Relaxed structures from a DFT study of the reaction Si-O + NH3 → Si-NH2 + H-O of one molecule with one Si-O bond in amorphous SiOₓ with x = 1.75 (modelled as Si40O70)

They can include metastable forms, forms that only their symmetry keeps from distorting, and reference structures, such as a clean host or a free molecule. Many lattices were held, and may come from another functional. Learned potentials proposed many of the starting structures, and made any amorphous part.

A cell of the film after the gas was taken out (70 O and 40 Si atoms), relaxed in r2SCAN+rVV10:
110
Lattice="11.7108 -0.0934 -0.024 -0.0935 11.9076 -0.0671 -0.0239 -0.0672 11.7924" pbc="T T T"
Si 10.529 4.755 0.098
O 1.122 8.474 0.097
O 2.107 5.976 0.325
Si 7.861 6.045 0.254
O 11.193 6.239 0.253
O 0.165 1.342 0.495
O 4.099 4.237 0.495
O 8.98 4.906 0.548
Si 8.334 0.361 0.613
Si 5.708 4.034 0.602
O 6.414 5.483 0.678
O 10.581 10.097 0.801
Si 6.245 10.024 0.941
O 6.817 11.551 0.917
O 11.309 3.746 1.061
O 8.2 7.384 1.068
Si 0.298 2.491 1.614
O 4.771 9.977 1.627
O 1.889 2.705 1.842
O 8.91 1.04 1.974
O 5.951 3.281 2.024
Si 7.696 8.56 2.056
Si 10.457 9.902 2.412
O 2.628 8.726 2.68
O 9.011 9.24 2.721
O 11.206 1.933 2.93
O -0.049 9.043 2.906
Si 3.816 9.824 2.911
Si 2.788 3.121 3.137
Si 9.959 0.928 3.218
O 6.808 7.908 3.243
O 3.113 11.26 3.197
O 10.479 11.325 3.195
Si 5.065 3.645 3.354
O 2.075 4.496 3.608
O 5.126 5.254 3.648
Si 1.29 8.474 3.596
O 1.059 6.903 3.942
O 2.616 1.854 4.156
O 4.763 9.373 4.159
Si 3.272 0.423 4.482
Si 5.891 8.247 4.538
O 9.176 1.328 4.589
O 5.695 2.954 4.688
Si 1.852 5.682 4.663
O 4.844 0.54 4.853
O 1.556 9.29 4.949
Si 4.86 6.2 4.955
O 3.252 6.309 5.191
Si 5.823 1.61 5.602
O 2.307 11.763 5.644
O 6.901 8.844 5.675
Si 8.113 1 5.795
O 1.078 4.94 5.878
O 8.07 11.277 5.863
Si 1.953 10.276 6.137
O 5.469 5.465 6.251
Si 7.183 10.143 6.599
O 3.264 9.659 6.874
O 5.733 10.797 6.901
O 5.204 1.818 7.12
O 0.694 10.387 7.132
O 8.559 1.74 7.2
Si 0.921 4.567 7.448
O 7.151 3.941 7.524
Si 6.234 5.26 7.631
O 0.834 7.792 7.587
O 11.108 4.004 7.703
Si 4.431 10.345 7.744
O 7.143 6.565 7.946
O 1.787 3.292 8.002
O 7.91 9.781 7.987
Si 0.301 9.221 8.169
Si 8.189 2.925 8.294
O 10.427 9.114 8.317
Si 1.464 6.561 8.446
O 3.866 11.718 8.386
Si 4.731 1.233 8.564
O 9.601 5.876 8.63
O 3.088 6.721 8.571
Si 9.995 4.301 8.832
O 5.165 5.076 8.834
O 4.934 9.277 8.823
Si 8.332 6.81 9.031
Si 8.95 9.016 8.959
O 3.714 2.229 9.309
Si 2.155 2.611 9.435
O 1.095 9.512 9.53
O 6.002 1.033 9.557
Si 4.121 6.02 9.637
O 1.26 1.321 9.857
O 0.835 6.662 9.937
Si 7.056 2.103 10.201
O 10.569 4.133 10.358
O 4.901 7.222 10.408
Si 4.767 8.83 10.356
O 8.979 9.68 10.442
O 10.854 11.504 10.41
O 7.81 6.283 10.469
O 2.014 3.708 10.632
O 3.341 9.323 10.915
Si 0.609 0.396 11.025
Si 1.76 9.599 10.988
O 6.229 3.184 11.1
O 5.977 9.464 11.204
O 8.069 1.405 11.252
Si 2.998 4.844 11.277
Si 9.753 10.762 11.376
Si 0.873 6.839 11.543
O 1.518 11.124 11.487

A cell of the film with the gas or its products, at a minimum along the reaction's path (3 H, 1 N, 70 O and 40 Si atoms), relaxed in r2SCAN+rVV10:
114
Lattice="11.6519 -0.2501 0.1872 -0.25 11.7529 0.1363 0.1864 0.1357 11.909" pbc="T T T"
N 7.141 1.742 0.243
O 5.176 3.213 0.295
O 11.424 2.779 0.569
Si 6.355 8.44 0.694
O 2.182 7.129 1.016
H 6.956 1.482 1.215
O 7.895 3.823 1.181
Si 11.24 4.293 1.171
O 7.857 8.486 1.307
Si 2.74 1.575 1.599
Si 9.096 4.601 1.905
O 1.267 0.953 1.952
O 5.351 8.241 1.959
O 8.817 6.176 2.086
O 2.886 3.043 2.277
O 0.371 4.741 2.389
O 4.19 10.495 2.421
Si 8.696 7.732 2.453
Si 2.158 7.897 2.458
O 10.134 8.443 2.493
O 1.063 9.107 2.515
Si 4.244 0.25 2.829
Si 4.197 8.925 2.866
O 5.703 0.988 3.038
Si 0.245 0.728 3.203
O 10.742 1.611 3.39
O 9.28 3.895 3.363
Si 11.274 9.142 3.382
O 11.02 10.74 3.447
O 1.714 6.768 3.545
O 8.184 1.538 3.706
Si 2.974 3.784 3.717
Si 1.201 5.223 3.683
O 4.381 4.596 3.789
O 7.97 7.863 3.897
Si 9.501 2.446 4.016
Si 6.659 1.527 4.237
O 3.561 0.119 4.316
O 6.704 5.576 4.452
O 4.535 8.823 4.451
O 1.048 0.872 4.612
O 6.263 3.005 4.737
Si 5.604 4.461 4.84
O 11.242 8.432 4.835
O 3.005 2.632 4.881
O 0.248 5.176 5.02
Si 7.168 7.023 5.032
Si 2.565 1.08 5.173
O 6.567 0.548 5.515
O 9.706 2.761 5.585
Si 5.298 8.21 5.745
O 2.473 5.494 6.213
O 5.017 4.713 6.341
O 8.174 6.729 6.281
Si 0.879 5.66 6.442
Si 11.136 8.196 6.428
O 4.316 7.24 6.592
O 0.443 7.197 6.726
O 5.632 9.403 6.791
Si 3.897 5.726 6.937
O -0.066 9.886 6.876
Si 7.208 0.455 7.007
O 8.778 0.859 7.038
Si 9.615 2.239 7.1
Si 9.003 7.768 7.245
O 8.229 9.224 7.245
Si 2.557 0.924 7.483
O 11.108 2.008 7.682
O 2.092 2.477 7.746
O 0.483 4.665 7.664
Si 6.858 9.983 7.667
O 6.387 1.48 7.989
O 8.815 3.246 8.08
O 3.957 0.572 8.226
Si 0.667 3.125 8.15
Si 0.028 10.599 8.316
O 1.209 11.682 8.27
O 3.687 5.497 8.505
O 10.306 11.068 9.033
Si 5.194 1.214 9.051
O 6.596 9.755 9.265
Si 8.881 6.901 9.397
O 0.303 9.419 9.39
O 9.318 5.35 9.466
Si 8.768 3.846 9.58
O 4.652 2.517 9.806
O 0.613 2.995 9.758
O 7.342 7.028 9.879
Si 3.538 5.89 10.058
O 5.819 0.2 10.176
O 7.336 3.719 10.3
O 2.222 6.802 10.321
O 9.879 7.678 10.407
O 4.81 6.772 10.486
Si 6.681 10.777 10.512
O 9.762 3.065 10.582
Si 9.799 11.285 10.57
O 8.179 11.444 10.572
Si 11.031 8.711 10.834
O 3.373 4.516 10.907
Si 11.139 2.373 11.034
O 10.78 0.8 11.113
Si 6.301 6.821 11.124
Si 4.112 3.111 11.218
O 10.281 10.011 11.446
H 6.723 1.307 11.562
Si 1.367 7.003 11.68
O 0.393 8.287 11.675
O 0.441 5.694 11.827
H 8.296 1.641 11.941
O 3.121 2.005 11.912
Si 6.922 3.833 11.92
O 6.611 5.487 11.935
O 6.325 10.036 11.889

A cell of the film with the gas or its products, at a minimum along the reaction's path (3 H, 1 N, 70 O and 40 Si atoms), relaxed in r2SCAN+rVV10:
114
Lattice="11.6519 -0.2501 0.1872 -0.25 11.7529 0.1363 0.1864 0.1357 11.909" pbc="T T T"
O 5.356 3.071 0.202
O 11.374 2.846 0.525
N 9.071 -0.155 0.747
Si 6.302 8.581 0.708
H 8.654 0.764 0.906
O 7.838 3.75 0.989
O 2.188 7.15 1.042
H 8.119 10.9 1.139
Si 11.18 4.339 1.151
O 7.802 8.547 1.35
H 9.588 11.481 1.547
Si 2.719 1.633 1.594
Si 8.998 4.569 1.807
O 1.223 1.04 1.921
O 8.639 6.14 1.976
O 5.292 8.309 1.951
O 2.858 3.121 2.234
O 0.248 4.775 2.407
Si 8.625 7.685 2.442
Si 2.114 7.932 2.474
O 10.092 8.345 2.52
O 1.009 9.134 2.503
O 4.099 10.518 2.461
Si 4.166 0.276 2.862
Si 4.146 8.953 2.906
Si 0.174 0.753 3.135
O 5.623 0.982 3.087
O 10.918 10.778 3.244
O 10.66 1.629 3.333
O 9.116 3.849 3.258
Si 11.209 9.172 3.343
O 1.634 6.809 3.545
O 8.121 1.49 3.736
Si 2.893 3.819 3.7
Si 1.118 5.267 3.675
O 4.322 4.587 3.827
O 7.926 7.791 3.895
Si 9.412 2.443 3.985
O 3.453 0.137 4.335
Si 6.594 1.498 4.269
O 6.639 5.555 4.526
O 4.522 8.818 4.48
O 0.924 0.81 4.572
O 2.832 2.641 4.828
O 6.209 2.982 4.772
Si 5.537 4.432 4.886
O 11.192 8.642 4.864
O 0.178 5.265 5.018
Si 7.131 7.004 5.074
Si 2.424 1.088 5.165
O 6.518 0.513 5.544
O 9.647 2.816 5.538
Si 5.282 8.223 5.79
O 2.42 5.58 6.203
O 8.16 6.733 6.308
O 4.924 4.67 6.377
Si 0.827 5.792 6.418
Si 11.078 8.341 6.452
O 4.328 7.226 6.641
O 0.427 7.343 6.678
O 5.592 9.421 6.834
Si 7.173 0.46 7.037
O 8.728 0.927 7.019
Si 3.838 5.728 6.958
Si 9.545 2.317 7.071
O 11.437 9.763 7.162
Si 8.981 7.782 7.271
O 8.152 9.197 7.355
Si 2.417 1.028 7.48
O 0.407 4.817 7.641
O 11.04 2.149 7.668
O 2.017 2.611 7.692
Si 6.799 9.995 7.753
O 6.318 1.484 7.987
O 8.723 3.332 8.036
Si 0.605 3.276 8.117
O 1.275 0.118 8.162
O 3.833 0.659 8.183
O 3.608 5.474 8.523
Si 11.529 10.495 8.612
Si 5.092 1.251 9.019
O 10.151 11.074 9.222
O 6.468 9.8 9.344
Si 8.963 6.908 9.422
O 0.347 9.57 9.447
O 9.36 5.345 9.537
Si 8.756 3.856 9.564
O 4.58 2.6 9.727
O 0.577 3.219 9.728
O 7.438 7.085 9.955
Si 3.568 5.934 10.064
O 5.645 0.249 10.176
O 7.307 3.844 10.29
O 4.832 6.908 10.325
O 2.233 6.796 10.364
O 10.011 7.667 10.377
O 9.688 2.959 10.519
Si 6.585 10.921 10.526
O 8.057 11.593 10.466
Si 11.07 8.786 10.847
Si 9.67 11.378 10.851
O 11.01 0.828 11.003
Si 11.144 2.416 10.972
O 3.574 4.612 11.015
Si 6.263 7.023 11.07
Si 4.184 3.12 11.203
O 10.221 9.976 11.522
Si 1.367 7.051 11.703
O 0.449 8.367 11.686
Si 6.838 4.136 11.826
O 3.172 2.055 11.914
O 0.394 5.777 11.862
O 6.432 5.686 11.976
O 6.335 10.204 11.962

A cell of the film with the gas or its products, at a minimum along the reaction's path (3 H, 1 N, 70 O and 40 Si atoms), relaxed in r2SCAN+rVV10:
114
Lattice="11.6519 -0.2501 0.1872 -0.25 11.7529 0.1363 0.1864 0.1357 11.909" pbc="T T T"
O 11.099 2.782 0.494
H 8.498 2.649 0.632
N 7.506 2.778 0.792
Si 6.456 8.263 0.753
O 2.195 7.112 0.951
Si 11.205 4.272 1.152
H 7.119 1.973 1.275
O 7.974 8.163 1.329
Si 2.72 1.539 1.507
H 7.294 4.53 1.676
O 7.813 5.344 1.791
O 1.236 1.008 1.921
O 5.416 8.181 2.004
O 3.035 2.972 2.216
Si 9.332 5.026 2.231
O 0.451 4.503 2.327
O 4.172 10.433 2.345
Si 2.145 7.822 2.424
O 1.003 8.987 2.493
Si 8.885 7.898 2.637
Si 4.19 0.191 2.732
O 9.782 6.531 2.685
O 9.976 9.082 2.663
Si 4.205 8.877 2.835
O 5.617 0.956 3.031
Si 0.316 0.844 3.247
O 10.643 1.487 3.241
O 9.313 3.857 3.362
O 1.731 6.63 3.454
Si 11.345 9.224 3.502
O 8.122 1.514 3.649
Si 1.246 5.078 3.617
Si 3.096 3.725 3.657
O 4.449 4.63 3.704
O 11.443 10.789 3.848
Si 9.476 2.367 3.93
O 7.942 7.918 3.956
O 3.378 0.072 4.165
Si 6.605 1.492 4.203
O 6.746 5.553 4.422
O 4.528 8.863 4.428
O 1.086 1.38 4.575
O 6.271 2.985 4.704
Si 5.635 4.452 4.796
O 11.24 8.29 4.821
O 3.311 2.616 4.855
O 0.275 5.038 4.941
Si 7.134 7.005 5.025
Si 2.614 1.155 5.117
O 6.519 0.504 5.477
O 9.798 2.584 5.49
Si 5.247 8.177 5.711
O 2.458 5.348 6.205
O 5.039 4.722 6.29
O 8.096 6.654 6.294
Si 0.86 5.514 6.384
Si 11.1 8.045 6.411
O 4.189 7.214 6.466
O 0.406 7.041 6.691
O 5.609 9.293 6.828
Si 3.881 5.692 6.876
Si 7.168 0.35 6.962
O 8.733 0.77 6.988
Si 9.615 2.117 7.004
O 11.515 9.486 7.057
Si 8.967 7.657 7.245
O 8.225 9.128 7.26
Si 2.528 0.79 7.411
O 0.44 4.517 7.595
O 11.061 1.869 7.686
O 2.054 2.333 7.747
Si 6.852 9.894 7.669
O 8.793 3.228 7.846
O 6.327 1.31 7.987
O 3.916 0.303 8.112
Si 0.627 2.993 8.128
O 1.138 11.569 8.152
Si -0.042 10.495 8.286
O 3.744 5.524 8.461
Si 5.1 0.988 8.997
O 10.242 10.97 9.008
O 6.611 9.71 9.271
Si 8.667 3.674 9.384
Si 8.83 6.774 9.39
O 0.256 9.346 9.39
O 9.163 5.196 9.488
O 4.369 2.302 9.577
O 0.548 2.941 9.745
O 7.302 6.964 9.898
O 7.179 3.432 9.978
Si 3.522 5.859 10.014
O 5.717 0.058 10.199
O 9.627 2.821 10.35
O 2.188 6.744 10.271
O 9.883 7.506 10.375
O 4.753 6.756 10.542
Si 6.663 10.711 10.548
Si 9.737 11.206 10.551
O 8.129 11.446 10.58
O 3.378 4.433 10.79
Si 10.969 8.61 10.811
Si 11.016 2.274 10.95
Si 3.917 2.925 10.994
O 10.801 0.681 11.082
Si 6.264 6.7 11.127
O 10.157 9.884 11.395
Si 6.681 3.608 11.524
Si 1.355 6.953 11.644
O 6.462 5.196 11.689
O 0.332 8.201 11.668
O 2.888 1.965 11.805
O 0.493 5.602 11.807
O 5.272 2.912 11.874
O 6.458 9.847 11.896

A cell of the film after the reaction (3 H, 1 N, 70 O and 40 Si atoms), relaxed in r2SCAN+rVV10:
114
Lattice="11.6519 -0.2501 0.1872 -0.25 11.7529 0.1363 0.1864 0.1357 11.909" pbc="T T T"
N 7.774 2.621 0.436
O 11.089 2.821 0.456
Si 6.361 8.274 0.721
O 2.135 7.062 0.984
Si 11.102 4.285 1.16
O 7.859 8.064 1.321
H 7.568 2.414 1.408
H 7.173 5.179 1.356
Si 2.78 1.506 1.561
O 1.276 0.976 1.899
O 5.316 8.148 1.959
O 7.595 4.778 2.138
O 3.04 2.966 2.235
O 0.41 4.546 2.3
Si 9.196 4.874 2.315
Si 2.086 7.795 2.442
O 4.161 10.399 2.435
O 0.946 8.961 2.47
Si 8.779 7.848 2.634
O 9.917 8.983 2.603
O 9.56 6.431 2.661
Si 4.192 0.156 2.829
Si 4.146 8.827 2.866
O 5.609 0.912 3.129
O 10.652 1.476 3.143
Si 0.304 0.812 3.187
Si 11.274 9.196 3.448
O 8.097 1.627 3.476
O 1.665 6.629 3.494
O 9.466 3.88 3.571
Si 1.192 5.066 3.619
Si 3.059 3.724 3.676
O 11.348 10.769 3.74
O 4.407 4.633 3.757
Si 9.506 2.316 3.907
O 7.853 7.949 3.961
Si 6.651 1.533 4.197
O 3.371 0.031 4.254
O 6.689 5.592 4.53
O 4.469 8.728 4.455
O 1.044 1.298 4.551
O 6.25 2.994 4.736
Si 5.601 4.455 4.842
O 11.174 8.314 4.802
O 3.234 2.603 4.869
O 0.254 5.011 4.971
Si 2.56 1.133 5.143
Si 7.116 7.041 5.093
O 6.775 0.565 5.481
O 9.786 2.262 5.476
Si 5.229 8.183 5.784
O 2.455 5.445 6.172
O 4.988 4.689 6.339
O 8.152 6.71 6.304
Si 0.855 5.555 6.385
Si 11.097 8.109 6.401
O 4.256 7.216 6.643
O 0.373 7.081 6.665
O 5.551 9.4 6.806
O -0.086 9.801 6.833
Si 3.857 5.684 6.927
Si 7.208 0.412 7.035
Si 9.651 2.105 7.049
Si 8.974 7.764 7.246
O 8.172 9.2 7.218
O 8.757 0.793 7.309
Si 2.509 0.818 7.443
O 0.496 4.582 7.635
O 11.117 1.933 7.697
O 8.854 3.36 7.706
Si 6.804 9.954 7.67
O 2.094 2.379 7.754
O 6.276 1.386 7.956
O 3.897 0.338 8.145
Si 0.678 3.052 8.154
O 1.126 11.61 8.222
Si -0.045 10.518 8.279
O 3.634 5.444 8.494
Si 5.092 1.035 8.999
O 10.232 10.976 9.001
Si 8.716 3.787 9.256
O 0.205 9.324 9.348
O 6.58 9.72 9.272
O 9.195 5.309 9.395
Si 8.819 6.877 9.373
O 4.417 2.352 9.617
O 0.614 2.953 9.766
O 7.255 7.019 9.807
O 7.227 3.547 9.87
O 9.707 2.899 10.148
Si 3.442 5.761 10.053
O 5.728 0.098 10.187
O 2.175 6.732 10.323
O 9.804 7.581 10.447
Si 6.645 10.729 10.543
Si 9.731 11.245 10.537
O 4.778 6.487 10.595
O 8.116 11.447 10.589
O 3.189 4.357 10.824
Si 10.951 8.652 10.819
Si 11.01 2.34 10.907
Si 3.969 2.959 11.04
O 10.74 0.755 11.051
Si 6.298 6.698 11.082
O 10.193 9.955 11.409
Si 6.847 3.672 11.46
O 6.864 5.301 11.738
Si 1.294 6.959 11.667
O 0.345 8.264 11.655
O 5.342 3.233 11.839
O 0.323 5.686 11.82
O 3.087 1.879 11.864
H 8.294 1.92 11.874
O 6.416 9.873 11.897

A cell of the film with the gas or its products, at a minimum along the reaction's path (3 H, 1 N, 70 O and 40 Si atoms), relaxed in r2SCAN+rVV10:
114
Lattice="11.7108 -0.0934 -0.024 -0.0935 11.9076 -0.0671 -0.0239 -0.0672 11.7924" pbc="T T T"
Si 10.555 4.66 -0.034
O 1.131 8.391 -0.029
Si 7.917 6.03 0.149
O 11.223 6.14 0.148
O 2.132 5.896 0.157
O 4.169 4.237 0.336
O 0.208 1.248 0.395
Si 5.781 4.074 0.435
O 8.996 4.837 0.363
Si 8.374 0.321 0.538
O 6.465 5.523 0.627
O 10.593 10.049 0.712
O 6.856 11.468 0.748
Si 6.309 9.936 0.803
O 11.294 3.644 0.95
O 8.352 7.337 0.972
Si 0.318 2.409 1.507
O 4.848 9.889 1.522
O 1.91 2.675 1.692
O 6.033 3.221 1.787
O 8.944 0.897 1.939
Si 7.786 8.507 1.937
Si 10.516 9.843 2.327
O 2.693 8.675 2.586
O 9.065 9.2 2.655
O 11.246 1.851 2.832
O 0.007 8.949 2.776
Si 3.904 9.75 2.814
Si 2.865 3.033 2.962
Si 5.186 3.534 3.148
O 6.874 7.829 3.09
O 3.237 11.195 3.124
O 10.578 11.249 3.136
Si 10.008 0.839 3.172
O 2.197 4.409 3.512
O 5.175 5.148 3.468
Si 1.349 8.411 3.488
O 1.168 6.83 3.848
O 2.638 1.769 3.975
O 4.843 9.284 4.059
Si 3.305 0.364 4.398
O 5.938 2.815 4.383
Si 5.987 8.166 4.403
O 9.224 1.254 4.527
Si 1.949 5.598 4.557
Si 4.972 6.108 4.774
O 1.571 9.24 4.84
O 4.806 0.549 4.937
O 3.369 6.173 5.104
H 3.717 3.602 5.496
O 7.011 8.747 5.531
O 2.261 11.726 5.521
Si 5.756 1.705 5.622
Si 8.071 0.988 5.693
O 8.01 11.249 5.744
O 1.171 4.844 5.771
O 5.664 5.367 6.031
Si 1.927 10.238 6.031
N 4.072 2.925 6.169
H 3.263 2.354 6.426
Si 7.197 10.066 6.468
O 3.21 9.621 6.808
O 5.7 10.577 6.766
H 4.29 3.459 7.013
O 0.658 10.34 7.014
O 8.63 1.659 7.114
O 5.646 1.453 7.31
Si 0.903 4.504 7.338
O 7.177 3.858 7.459
O 11.078 3.965 7.544
Si 6.309 5.208 7.481
O 0.801 7.737 7.458
Si 4.441 10.189 7.671
O 7.176 6.515 7.845
O 1.746 3.219 7.93
O 7.935 9.735 7.866
Si 0.312 9.173 8.067
Si 8.2 2.798 8.209
Si 1.432 6.509 8.318
O 10.45 9.075 8.272
O 3.055 6.675 8.431
O 3.977 11.533 8.45
O 5.108 5.025 8.561
O 9.601 5.795 8.58
Si 4.86 1.031 8.655
Si 9.997 4.213 8.729
O 4.932 9.067 8.704
Si 8.355 6.772 8.941
Si 8.956 8.981 8.864
O 3.734 2.113 9.088
Si 2.183 2.495 9.328
O 1.171 9.44 9.396
Si 4.098 5.93 9.452
O 1.306 1.199 9.749
O 5.964 0.938 9.84
O 0.807 6.599 9.808
Si 7.101 2.063 10.182
O 10.647 4.037 10.228
O 4.889 7.07 10.302
Si 4.788 8.683 10.257
O 10.894 11.413 10.305
O 7.787 6.307 10.378
O 8.965 9.647 10.351
O 2.075 3.563 10.546
O 3.378 9.207 10.832
Si 0.648 0.295 10.929
O 6.345 3.328 10.889
Si 1.801 9.506 10.874
Si 3.024 4.76 11.12
O 6.011 9.315 11.088
O 8.122 1.481 11.296
Si 9.772 10.715 11.278
Si 0.882 6.758 11.413
O 1.559 11.025 11.39

A cell of the film with the gas or its products, at a minimum along the reaction's path (3 H, 1 N, 70 O and 40 Si atoms), relaxed in r2SCAN+rVV10:
114
Lattice="11.7108 -0.0934 -0.024 -0.0935 11.9076 -0.0671 -0.0239 -0.0672 11.7924" pbc="T T T"
O 1.126 8.261 -0.024
O 11.281 6.008 0.075
O 2.217 5.839 0.226
Si 7.958 5.984 0.152
O 9.038 4.774 0.26
Si 8.421 0.317 0.435
O 4.222 4.156 0.437
Si 5.832 3.98 0.54
O 0.241 1.054 0.567
O 6.529 5.428 0.647
O 10.507 9.931 0.721
O 6.929 11.458 0.738
O 11.31 3.503 0.827
Si 6.369 9.931 0.817
O 8.362 7.25 1.059
Si 0.335 2.343 1.529
O 4.897 9.972 1.508
O 8.962 1.042 1.791
O 1.921 2.606 1.754
O 6.05 3.209 1.96
Si 7.792 8.454 1.983
Si 10.462 9.839 2.341
O 2.692 8.753 2.469
O 9.065 9.119 2.742
Si 3.887 9.827 2.744
O 0.031 9.089 2.824
O 11.231 1.896 2.871
Si 2.834 3.059 3.02
O 3.177 11.264 3.03
Si 9.958 0.902 3.077
O 6.809 7.841 3.116
O 10.446 11.293 3.058
Si 5.111 3.587 3.246
Si 1.383 8.46 3.413
O 2.121 4.42 3.507
O 5.158 5.197 3.536
O 1.145 6.874 3.638
O 4.786 9.357 4.022
O 2.677 1.824 4.107
Si 3.319 0.358 4.366
O 9.15 1.306 4.427
Si 5.897 8.218 4.402
Si 1.82 5.668 4.481
O 5.68 2.907 4.612
O 4.888 0.461 4.754
Si 4.871 6.178 4.813
O 1.715 9.162 4.819
O 3.255 6.244 5.043
Si 5.86 1.544 5.49
O 6.902 8.79 5.549
O 2.349 11.66 5.507
Si 8.132 0.935 5.649
O 0.929 5.058 5.665
O 8.09 11.211 5.665
H 2.789 3.067 5.889
Si 2.065 10.155 6.017
O 5.473 5.459 6.139
H 3.463 4.548 6.224
Si 7.266 10.074 6.464
N 2.899 3.79 6.61
O 3.405 9.594 6.744
O 5.853 10.736 6.899
O 5.231 1.751 7.002
O 0.818 10.222 7.03
O 8.589 1.636 7.063
Si 1.081 4.381 7.219
O 7.236 3.883 7.292
H 3.447 3.363 7.361
O 11.132 4.159 7.373
Si 6.309 5.187 7.478
O 0.977 7.642 7.5
Si 4.521 10.268 7.686
O 7.19 6.491 7.848
O 8.115 9.694 7.769
Si 8.266 2.878 8.108
Si 0.465 9.064 8.1
O 1.258 2.984 8.207
Si 1.597 6.354 8.29
O 10.597 8.966 8.309
O 3.927 11.641 8.308
Si 4.734 1.185 8.448
O 3.224 6.55 8.432
Si 10.11 4.225 8.6
O 9.61 5.781 8.64
O 5.263 4.899 8.69
Si 9.069 8.926 8.823
O 4.962 9.187 8.777
O 3.631 2.223 9.002
Si 8.365 6.756 8.951
O 1.304 9.389 9.435
O 5.974 1.078 9.478
Si 2.074 2.428 9.457
Si 4.225 5.845 9.516
O 0.983 6.446 9.796
O 1.482 1.039 10.01
Si 7.117 2.097 10.054
O 10.695 3.935 10.115
O 5.013 7.047 10.275
Si 4.853 8.652 10.288
O 8.997 9.635 10.286
O 7.79 6.367 10.411
O 11.002 11.303 10.366
O 2.116 3.514 10.666
O 3.438 9.067 10.933
Si 1.862 9.373 10.944
O 8.139 1.329 11.05
O 6.358 3.171 11.018
Si 0.732 0.131 11.1
O 6.078 9.282 11.118
Si 3.102 4.692 11.197
Si 9.799 10.652 11.262
Si 0.956 6.628 11.397
Si 10.568 4.482 11.644
O 1.604 10.842 11.568

A cell of the film with the gas or its products, at a minimum along the reaction's path (3 H, 1 N, 70 O and 40 Si atoms), relaxed in r2SCAN+rVV10:
114
Lattice="11.7108 -0.0934 -0.024 -0.0935 11.9076 -0.0671 -0.0239 -0.0672 11.7924" pbc="T T T"
Si 10.518 4.662 0.021
O 1.077 8.393 -0.035
O 2.072 5.893 0.066
Si 7.909 6.041 0.158
O 11.182 6.142 0.21
Si 5.73 4.128 0.326
O 4.125 4.297 0.253
O 0.194 1.24 0.401
O 8.963 4.837 0.438
Si 8.319 0.319 0.551
O 6.437 5.551 0.595
O 6.801 11.455 0.704
Si 6.255 9.928 0.809
O 10.53 10.051 0.751
O 11.269 3.631 0.982
O 8.321 7.356 0.976
Si 0.272 2.382 1.535
O 4.796 9.936 1.53
O 5.936 3.226 1.654
O 1.858 2.636 1.777
Si 7.745 8.514 1.947
O 8.865 0.843 1.983
Si 10.47 9.828 2.368
O 2.654 8.74 2.592
O 9.02 9.182 2.694
O 11.169 1.822 2.842
O -0.034 8.935 2.822
Si 3.865 9.811 2.833
Si 2.802 3.022 3.041
Si 5.11 3.592 3.003
O 6.816 7.821 3.077
Si 9.936 0.813 3.208
O 10.519 11.23 3.192
O 3.224 11.256 3.183
O 5.11 5.19 3.385
O 2.187 4.436 3.535
Si 1.339 8.45 3.525
O 1.242 6.873 3.932
O 2.632 1.791 4.085
O 4.813 9.323 4.064
O 6.105 2.951 4.191
Si 5.946 8.195 4.392
Si 3.368 0.408 4.481
O 9.144 1.254 4.557
Si 1.972 5.598 4.623
H 6.536 3.685 4.668
Si 4.985 6.119 4.739
O 1.567 9.327 4.845
O 4.921 0.629 4.854
O 3.42 6.078 5.209
O 6.999 8.761 5.503
H 4.136 3.566 5.576
O 2.43 11.719 5.658
Si 8.023 1.027 5.762
O 1.139 4.854 5.799
O 5.935 5.396 5.843
O 7.859 11.295 5.791
Si 5.689 1.683 5.871
Si 1.931 10.252 6.091
N 4.605 2.972 6.241
Si 7.097 10.058 6.484
O 5.558 10.449 6.751
O 3.105 9.524 6.939
O 0.616 10.382 7.012
H 4.091 2.953 7.112
O 8.646 1.662 7.16
Si 0.901 4.492 7.367
Si 6.273 5.171 7.407
O 0.672 7.754 7.441
O 5.641 1.128 7.461
O 7.149 3.827 7.524
O 11.093 3.903 7.612
Si 4.381 10.057 7.757
O 1.802 3.237 7.93
O 7.132 6.465 7.869
O 7.836 9.738 7.886
Si 0.231 9.208 8.05
O 10.367 9.157 8.239
Si 8.189 2.784 8.267
Si 1.315 6.545 8.323
O 4.96 5.108 8.351
O 9.587 5.78 8.529
O 2.926 6.782 8.473
O 4.951 8.91 8.721
O 3.971 11.341 8.665
Si 4.815 0.865 8.808
Si 9.985 4.208 8.76
Si 8.338 6.749 8.916
Si 8.889 8.987 8.859
O 3.686 1.982 9.123
Si 2.151 2.442 9.312
Si 4 5.926 9.362
O 1.091 9.435 9.389
O 1.221 1.175 9.714
O 0.638 6.626 9.795
O 5.911 0.907 10.005
Si 7.062 2.049 10.215
O 10.598 4.066 10.275
O 4.813 6.964 10.33
Si 4.745 8.581 10.282
O 10.845 11.394 10.332
O 7.84 6.29 10.382
O 8.914 9.632 10.361
O 2.031 3.491 10.551
O 6.316 3.394 10.786
O 3.328 9.151 10.799
Si 0.606 0.28 10.926
Si 1.758 9.493 10.852
Si 2.95 4.746 11.033
O 5.953 9.221 11.129
Si 9.717 10.7 11.298
O 8.072 1.537 11.376
Si 0.804 6.767 11.396
O 1.535 11.016 11.369
